Relaxed structures from a DFT study of gaseous SiMe(OEt)3; name: triethoxy(methyl)silane

They can include metastable forms and fragments. An ion may have rearranged or come apart. Learned potentials proposed many of the starting structures.

The neutral form of SiMe(OEt)3 (7 C, 18 H, 3 O and 1 Si atoms, singlet), relaxed in ωB97X-D3(BJ):
29
pbc="F F F"
Si -0.881 0.544 -0.173
C -2.395 1.603 -0.08
H -2.646 1.865 0.96
H -3.254 1.062 -0.505
H -2.257 2.534 -0.651
C 1.746 -0.459 -2.263
C 0.544 0.44 -2.505
O -0.563 0.054 -1.7
H 2.569 -0.195 -2.946
H 1.479 -1.514 -2.433
H 2.107 -0.347 -1.229
H 0.215 0.368 -3.555
H 0.811 1.492 -2.309
C -0.808 -2.999 -0.092
C -0.308 -1.884 0.81
O -1.184 -0.761 0.771
H -0.842 -2.659 -1.138
H -0.143 -3.876 -0.027
H -1.822 -3.308 0.205
H 0.716 -1.585 0.52
H -0.258 -2.226 1.858
C 1.179 1.014 2.613
C 0.614 1.97 1.576
O 0.474 1.347 0.305
H 1.346 1.537 3.569
H 2.142 0.602 2.271
H 0.487 0.177 2.793
H 1.289 2.832 1.441
H -0.358 2.373 1.917

The cation of SiMe(OEt)3 (7 C, 18 H, 3 O and 1 Si atoms, charge +1, doublet), relaxed in ωB97X-D3(BJ):
29
pbc="F F F"
Si -0.819 0.563 0.16
C -2.389 1.473 0.31
H -2.586 1.708 1.368
H -3.225 0.861 -0.062
H -2.359 2.419 -0.252
C 0.587 -0.621 -3.524
C 0.625 0.132 -2.219
O -0.599 0.221 -1.587
H 1.571 -0.557 -4.011
H -0.172 -0.203 -4.201
H 0.355 -1.682 -3.345
H 0.908 1.217 -2.35
H 1.402 -0.183 -1.489
C 0.044 -3.088 -0.019
C 0.155 -1.896 0.909
O -0.912 -0.962 0.653
H 0.159 -2.787 -1.073
H 0.832 -3.82 0.217
H -0.933 -3.579 0.096
H 1.127 -1.382 0.81
H 0.051 -2.203 1.961
C 0.711 1.445 2.899
C 0.842 2.193 1.586
O 0.562 1.33 0.457
H 0.958 2.113 3.738
H 1.396 0.585 2.933
H -0.319 1.082 3.058
H 1.866 2.563 1.435
H 0.159 3.057 1.542
